Relaxed structures: F-43m ZnS(110) on I-4 ZnGa2Se4(100)

3 cells of ZnS(110) on 1 of ZnGa2Se4(100), with [001] along [010]; the film is strained by +3.0% and −4.5% in the plane and −0.2% along its normal. The learned potential PET-MAD placed the film on the substrate, for up to three pairs of terminations. DFT then relaxed up to 6 Å on each side of the interface, with the rest of the substrate held and the rest of the film rigid, and the same atoms of each slab alone.

The interface (14 Ga, 30 S, 28 Se and 37 Zn atoms), relaxed in r2SCAN+rVV10:
109
Lattice="5.5327 0 0 0 10.8763 0 0 0 53.76" pbc="T T F"
Se 1.448 1.269 7.149
Se 4.108 4.161 7.251
Ga 2.735 2.649 8.498
Zn 0.331 0.429 8.987
Ga 5.198 5.013 9.078
Se 4.11 6.917 10.017
Se 1.465 9.426 10.063
Se 4.124 1.496 10.218
Se 1.405 3.945 10.208
Zn 2.758 5.484 11.53
Ga 0.014 8.172 11.531
Ga 2.786 10.86 11.513
Se 1.337 1.426 12.829
Se 4.229 4.01 12.856
Se 1.437 6.887 13.002
Se 4.061 9.427 12.967
Zn 0 0 14.297
Ga 2.766 2.719 14.297
Ga 0 5.438 14.297
Se 4.096 6.887 15.592
Se 1.472 9.427 15.626
Se 1.295 3.989 15.734
Se 4.204 1.449 15.768
Ga 2.766 0 17.063
Zn 2.766 5.438 17.063
Ga 0 8.157 17.063
Se 1.329 1.449 18.358
Se 4.238 3.989 18.392
Se 1.437 6.887 18.535
Se 4.061 9.427 18.5
Zn 0 0 19.829
Ga 2.766 2.719 19.829
Ga 0 5.438 19.829
Se 4.104 6.918 21.098
Se 1.474 9.435 21.145
Se 4.2 1.425 21.297
Se 1.296 4.005 21.265
Zn 2.778 5.502 22.564
Ga 5.532 8.184 22.581
Ga 2.755 10.857 22.61
Se 4.083 3.919 23.869
Se 1.445 1.442 23.971
Se 1.426 6.94 24.067
Se 4.065 9.411 24.067
Ga 0.349 4.976 24.886
Zn 5.247 0.338 25.191
Ga 2.806 2.655 25.669
Se 1.378 4.178 26.763
Se 4.281 1.422 27.012
S 1.979 10.002 29.224
S 2.028 6.404 29.331
S 2.026 2.77 29.434
Zn 3.285 0.919 29.583
Zn 3.161 8.238 29.893
Zn 3.178 4.597 29.953
Zn 0.797 10.052 31.204
S 4.839 0.936 31.279
Zn 0.746 2.729 31.32
Zn 0.774 6.415 31.265
S 4.881 8.231 31.344
S 4.899 4.589 31.39
Zn 3.533 0.943 33.214
S 2.096 2.76 33.227
S 2.09 6.407 33.21
Zn 3.523 8.223 33.246
S 2.075 10.024 33.183
Zn 3.508 4.587 33.262
S 4.87 0.959 35.115
Zn 0.762 2.771 35.116
S 4.87 4.584 35.115
Zn 0.762 6.397 35.116
S 4.87 8.21 35.115
Zn 0.762 10.022 35.116
Zn 3.529 0.959 37.011
S 2.103 2.771 37.011
Zn 3.529 4.584 37.011
S 2.103 6.397 37.011
Zn 3.529 8.209 37.011
S 2.103 10.022 37.011
S 4.87 0.959 38.907
Zn 0.762 2.771 38.907
S 4.87 4.584 38.907
Zn 0.762 6.397 38.907
S 4.87 8.21 38.907
Zn 0.762 10.022 38.907
Zn 3.529 0.959 40.803
S 2.103 2.771 40.802
Zn 3.529 4.584 40.803
S 2.103 6.397 40.802
Zn 3.529 8.209 40.803
S 2.103 10.022 40.802
S 4.853 0.965 42.717
Zn 0.753 2.777 42.666
S 4.853 4.59 42.717
Zn 0.753 6.403 42.666
S 4.853 8.215 42.717
Zn 0.753 10.028 42.666
S 2.112 2.782 44.561
S 2.112 6.407 44.561
S 2.112 10.033 44.561
Zn 3.545 0.969 44.685
Zn 3.545 4.594 44.685
Zn 3.545 8.22 44.685
Zn 0.389 2.784 46.016
Zn 0.389 6.409 46.016
Zn 0.389 10.034 46.016
S 4.784 0.97 46.618
S 4.784 4.595 46.618
S 4.784 8.221 46.618

The strained slab of F-43m ZnS(110) alone (30 S and 30 Zn atoms), relaxed in r2SCAN+rVV10:
60
Lattice="5.5327 0 0 0 10.8763 0 0 0 30.72" pbc="T T F"
S 2.012 2.772 6.698
S 2.012 6.398 6.698
S 2.012 10.024 6.698
Zn 3.15 0.961 7.298
Zn 3.149 4.586 7.299
Zn 3.149 8.211 7.298
Zn 0.776 2.773 8.635
Zn 0.776 6.398 8.636
Zn 0.776 10.024 8.636
S 4.874 0.96 8.758
S 4.874 4.586 8.758
S 4.874 8.212 8.757
S 2.083 2.772 10.604
S 2.083 6.398 10.604
S 2.083 10.024 10.604
Zn 3.518 0.96 10.653
Zn 3.518 4.585 10.653
Zn 3.518 8.211 10.653
S 4.872 0.957 12.519
Zn 0.765 2.77 12.52
S 4.872 4.583 12.519
Zn 0.765 6.395 12.52
S 4.872 8.208 12.519
Zn 0.765 10.021 12.52
Zn 3.532 0.957 14.415
S 2.106 2.77 14.415
Zn 3.532 4.583 14.415
S 2.106 6.396 14.415
Zn 3.532 8.208 14.415
S 2.106 10.021 14.415
S 4.872 0.957 16.311
Zn 0.765 2.77 16.311
S 4.872 4.583 16.311
Zn 0.765 6.395 16.311
S 4.872 8.208 16.311
Zn 0.765 10.021 16.311
Zn 3.532 0.957 18.206
S 2.106 2.77 18.206
Zn 3.532 4.583 18.206
S 2.106 6.396 18.206
Zn 3.532 8.208 18.206
S 2.106 10.021 18.206
S 4.856 0.963 20.121
Zn 0.756 2.776 20.07
S 4.856 4.589 20.121
Zn 0.756 6.401 20.07
S 4.856 8.214 20.121
Zn 0.756 10.027 20.07
S 2.114 2.78 21.965
S 2.114 6.406 21.965
S 2.114 10.031 21.965
Zn 3.548 0.968 22.089
Zn 3.548 4.593 22.089
Zn 3.548 8.218 22.089
Zn 0.391 2.782 23.42
Zn 0.391 6.408 23.42
Zn 0.391 10.033 23.42
S 4.787 0.969 24.022
S 4.787 4.594 24.022
S 4.787 8.219 24.022
